Relaxed surfaces of Ba2CoO4 (P21/c)

Miller indices refer to the conventional cell with roughly a = 6.0 Å, b = 7.7 Å, c = 11.8 Å, beta = 118.0°. A slab's termination, or an adsorbate's site, needn't be the most stable one. Unless it was free, the lattice is the bulk crystal's, which may come from another functional.

A (11-2) slab (48 Ba, 24 Co and 96 O atoms), relaxed in r2SCAN+U with the first 64 atoms held:
168
Lattice="12.2531 0 0 -5.9114 18.3338 0 0 0 28.5546" pbc="T T F"
O 7.38 8.033 12.013
O -1.702 17.2 12.013
Ba 4.443 1.764 12.131
Ba 7.614 10.931 12.131
Ba 4.639 8.107 12.193
Ba -4.443 17.274 12.193
O 1.702 1.838 12.311
O 4.873 11.005 12.311
Ba 1.949 4.692 12.473
Ba 5.12 13.859 12.473
O -1.385 9.06 12.746
O 1.785 18.227 12.746
O 7.829 2.816 12.963
Ba 10.569 3.011 12.962
O -1.254 11.983 12.963
Ba 1.487 12.177 12.962
O 9.373 5.782 13.409
O 0.291 14.949 13.409
O 4.341 3.887 13.629
O 7.512 13.054 13.629
Co 7.534 1.277 13.844
Co -1.549 10.444 13.844
O -0.019 5.773 13.928
Ba 1.007 8.302 13.933
O 3.152 14.94 13.928
Ba 4.178 17.469 13.933
O 3.247 6.632 13.975
O 6.418 15.799 13.975
Co 1.407 1.616 14.071
Co 4.578 10.783 14.071
O 6.108 6.156 14.184
O -2.975 15.323 14.184
O -0.196 0.894 14.371
O 2.975 10.061 14.371
Co 4.504 5.434 14.484
Co -4.578 14.601 14.484
O 2.665 0.418 14.579
O 5.93 1.277 14.626
Ba 8.075 7.915 14.622
O 5.836 9.585 14.579
O -3.152 10.444 14.626
Ba -1.007 17.082 14.622
Co -1.622 5.773 14.71
Co 1.549 14.94 14.71
O 1.57 3.163 14.926
O 4.741 12.33 14.926
O 8.791 1.268 15.146
O -0.291 10.435 15.146
Ba 7.595 4.04 15.593
O 10.336 4.234 15.592
Ba -1.487 13.207 15.593
O 1.254 13.401 15.592
O -1.785 7.157 15.809
O 1.385 16.324 15.809
Ba 3.963 2.358 16.081
Ba 7.133 11.525 16.081
O 4.209 5.212 16.244
O 7.38 14.379 16.244
Ba 1.469 5.286 16.424
Ba 4.443 8.11 16.362
Ba 4.639 14.453 16.424
Ba -4.639 17.277 16.362
O 1.702 8.184 16.542
O 4.873 17.351 16.542
O 5.131 4.964 8.022
O -3.951 14.131 8.023
Ba 7.75 4.676 8.295
Ba -1.332 13.843 8.295
Ba 5.032 7.451 8.436
Ba -4.051 16.618 8.436
O 10.79 2.602 8.694
O -1.479 5.56 8.691
O 1.708 11.769 8.694
O 1.691 14.727 8.691
Ba 1.044 5.901 9.046
Ba 4.215 15.068 9.046
O 7.482 6.821 9.337
O -1.601 15.988 9.337
O 0.08 8.396 9.53
O 3.251 17.563 9.53
Co 10.637 4.059 9.634
O 3.087 8.544 9.574
Co 1.555 13.226 9.634
O 6.258 17.711 9.574
Co 4.552 4.45 9.653
Co 7.722 13.616 9.654
Ba 0.863 1.9 9.827
O 2.831 3.928 9.831
Ba 4.034 11.067 9.827
O 6.002 13.094 9.831
O 2.919 0.156 9.883
O 6.09 9.323 9.883
O 5.927 0.063 10.183
Co 7.57 8.375 10.248
O 9.098 9.23 10.183
Co -1.513 17.542 10.248
O 5.861 3.37 10.28
O -3.222 12.537 10.281
Ba 8.076 1.499 10.442
Ba -1.007 10.666 10.442
O 9.024 4.077 10.472
Co 1.552 8.589 10.509
O -0.059 13.244 10.472
Co 4.723 17.756 10.509
O 4.716 5.988 10.621
O -4.367 15.154 10.621
O -0.238 4.187 10.839
O 2.932 13.354 10.84
Ba -1.784 7.014 11.187
Ba 1.387 16.181 11.187
O 1.446 7.053 11.449
O 4.617 16.22 11.449
O 10.563 0.85 11.571
O 1.481 10.017 11.571
Ba 7.038 5.164 11.908
Ba -2.045 14.331 11.908
Ba 11.127 1.886 16.646
Ba 2.045 11.053 16.646
O 7.601 6.2 16.983
O -1.481 15.367 16.983
O 7.636 9.164 17.106
O -1.446 18.331 17.106
Ba 7.695 0.036 17.367
Ba -1.387 9.203 17.367
O 6.15 2.863 17.715
O -2.932 12.03 17.715
O 1.196 1.063 17.933
O 4.366 10.229 17.934
Co 7.53 7.628 18.046
Co -1.552 16.795 18.046
O 9.141 2.974 18.082
Ba 10.089 5.551 18.112
O 0.059 12.14 18.082
Ba 1.007 14.718 18.112
O 0.051 3.68 18.274
Co 1.512 7.842 18.306
O 3.222 12.847 18.274
Co 4.683 17.009 18.306
O -0.016 6.987 18.371
O 3.155 16.154 18.371
O 3.08 3.123 18.723
Ba 5.049 5.15 18.727
O 2.993 6.895 18.672
O 6.251 12.289 18.724
Ba -4.034 14.317 18.727
O 6.164 16.062 18.672
Co 1.36 2.601 18.901
Co 7.528 2.992 18.92
Co 4.531 11.767 18.901
Co -1.555 12.158 18.92
O 5.995 7.673 18.981
O 9.002 7.821 19.025
O -3.087 16.84 18.981
O -0.08 16.988 19.025
O 10.683 0.229 19.217
O 1.601 9.396 19.217
Ba 4.867 1.15 19.509
Ba 8.038 10.316 19.509
O 7.391 1.49 19.863
O 7.374 4.448 19.861
O -1.691 10.657 19.864
O -1.708 13.615 19.86
Ba 4.05 8.766 20.119
Ba -5.032 17.933 20.118
Ba 10.415 2.375 20.259
Ba 1.332 11.541 20.259
O 0.78 2.087 20.532
O 3.951 11.253 20.532

A (11-1) slab (48 Ba, 24 Co and 96 O atoms), relaxed in r2SCAN+U:
168
Lattice="14.0198 0 0 1.0171 14.3971 0 0 0 29.9778" pbc="T T F"
O 5.084 3.266 8.043
O 12.602 10.464 8.043
Co 3.692 2.448 8.429
Co 11.21 9.647 8.429
O 3.18 0.817 8.47
O 10.699 8.016 8.47
Ba 0.556 0.629 8.794
O 9.377 4.108 8.84
Ba 8.075 7.827 8.794
O 2.876 11.307 8.84
O 13.451 3.603 9.091
Ba 4.396 5.866 9.086
O 6.95 10.801 9.091
Ba 11.915 13.065 9.086
Ba 11.537 5.404 9.224
Ba 5.036 12.603 9.224
O 2.734 3.527 9.267
O 10.252 10.726 9.267
O 6.995 5.667 9.64
O 14.513 12.866 9.64
O 8.579 0.007 9.651
O 12.03 1.057 9.744
O 2.078 7.205 9.651
O 5.529 8.256 9.744
Ba 6.808 1.845 9.86
Ba 14.326 9.044 9.86
Co 8.486 4.79 10.167
Co 1.984 11.988 10.167
Co 12.843 2.535 10.366
Co 6.342 9.734 10.365
Ba 1.142 5.206 10.718
Ba 8.66 12.405 10.718
O 9.512 6.148 10.869
O 3.011 13.347 10.869
O 12.797 6.985 10.993
O 6.296 14.184 10.993
O 0.294 1.788 11.168
O 7.812 8.987 11.168
O 11.808 3.512 11.434
O 5.307 10.71 11.434
Ba 9.936 1.396 11.502
O 8.214 3.588 11.478
Ba 3.435 8.595 11.501
O 1.713 10.786 11.478
Ba 3.001 1.396 11.61
O 5.072 3.188 11.632
Ba 10.519 8.594 11.609
O 12.59 10.387 11.632
O 4.062 5.962 11.667
O 11.581 13.16 11.667
Ba 6.784 6.579 12.219
Ba 14.303 13.778 12.218
Co 4.094 4.378 12.5
Co 11.612 11.577 12.5
O 7.541 0.465 12.635
O 1.04 7.663 12.635
Co 13.362 7.065 12.722
Co 6.861 14.264 12.722
O 2.393 3.811 12.764
O 9.911 11.009 12.764
Ba 10.449 4.894 13.135
Ba 3.948 12.093 13.135
O 13.415 5.459 13.488
O 6.913 12.658 13.488
O 11.903 1.036 13.573
O 5.402 8.235 13.573
O 4.824 0.944 13.705
Ba 13.938 2.886 13.677
O 12.342 8.142 13.705
Ba 7.437 10.084 13.676
O 1.649 0.779 13.813
Ba 6.906 2.854 13.783
O 9.167 7.978 13.813
Ba 14.424 10.052 13.783
O 9.512 2.58 14.152
O 4.704 4.583 14.182
O 3.011 9.779 14.152
O 12.223 11.781 14.182
O 7.858 5.43 14.435
O 1.357 12.629 14.435
Ba 2.275 6.226 14.573
Ba 9.794 13.424 14.573
Co 10.976 1.831 14.857
Co 4.475 9.03 14.857
Co 8.764 6.836 15.121
Co 2.263 14.035 15.121
Ba 3.446 2.442 15.405
Ba 10.964 9.64 15.405
O 11.883 3.238 15.543
O 5.381 10.436 15.543
O 1.017 4.085 15.796
O 10.229 6.087 15.825
O 8.535 11.283 15.796
O 3.727 13.286 15.825
O 10.574 0.69 16.165
Ba 12.835 5.814 16.195
O 4.072 7.888 16.165
Ba 6.334 13.012 16.195
O 7.399 0.525 16.273
Ba 5.802 5.782 16.301
O 0.897 7.724 16.273
Ba 13.321 12.981 16.301
O 0.319 0.433 16.404
O 7.838 7.631 16.405
O 6.326 3.208 16.489
O 13.844 10.407 16.489
Ba 9.291 3.773 16.842
Ba 2.79 10.972 16.842
O 3.328 4.857 17.214
O 10.846 12.055 17.213
O 4.681 1.004 17.343
Co 6.379 1.603 17.256
O 12.199 8.203 17.343
Co 13.897 8.801 17.256
Co 1.627 4.289 17.478
Co 9.146 11.488 17.478
Ba 12.956 2.088 17.759
Ba 6.455 9.287 17.759
O 1.659 2.706 18.311
O 0.649 5.479 18.345
O 9.177 9.904 18.311
O 8.168 12.678 18.345
Ba 9.222 0.073 18.368
Ba 2.721 7.272 18.368
Ba 2.286 0.073 18.476
O 11.527 5.08 18.5
O 7.933 5.156 18.544
Ba 9.805 7.272 18.476
O 5.025 12.278 18.5
O 1.432 12.354 18.544
O 5.427 6.879 18.81
O 12.946 14.078 18.81
O 6.943 1.682 18.985
O 14.462 8.881 18.985
O 10.229 2.519 19.108
O 3.727 9.718 19.108
Ba 4.579 3.461 19.26
Ba 12.098 10.66 19.26
Co 6.897 6.132 19.612
Co 14.416 13.331 19.612
Co 11.255 3.878 19.811
Co 4.754 11.076 19.811
Ba 12.933 6.822 20.117
Ba 6.432 14.021 20.117
O 0.192 0.412 20.233
O 7.711 7.611 20.234
O 3.643 1.462 20.327
O 12.746 3 20.338
O 11.162 8.661 20.327
O 6.245 10.199 20.337
O 2.987 5.14 20.71
O 10.506 12.339 20.71
Ba 8.203 3.264 20.753
Ba 1.702 10.462 20.753
Ba 1.325 2.801 20.892
O 6.29 5.065 20.887
Ba 8.843 10 20.892
O 13.808 12.264 20.887
O 10.363 4.559 21.138
O 3.862 11.758 21.138
Ba 11.666 0.84 21.184
Ba 5.165 8.039 21.184
O 9.042 0.652 21.507
Co 2.029 6.219 21.549
O 2.541 7.85 21.508
Co 9.548 13.418 21.548
O 0.637 5.402 21.935
O 8.155 12.6 21.934
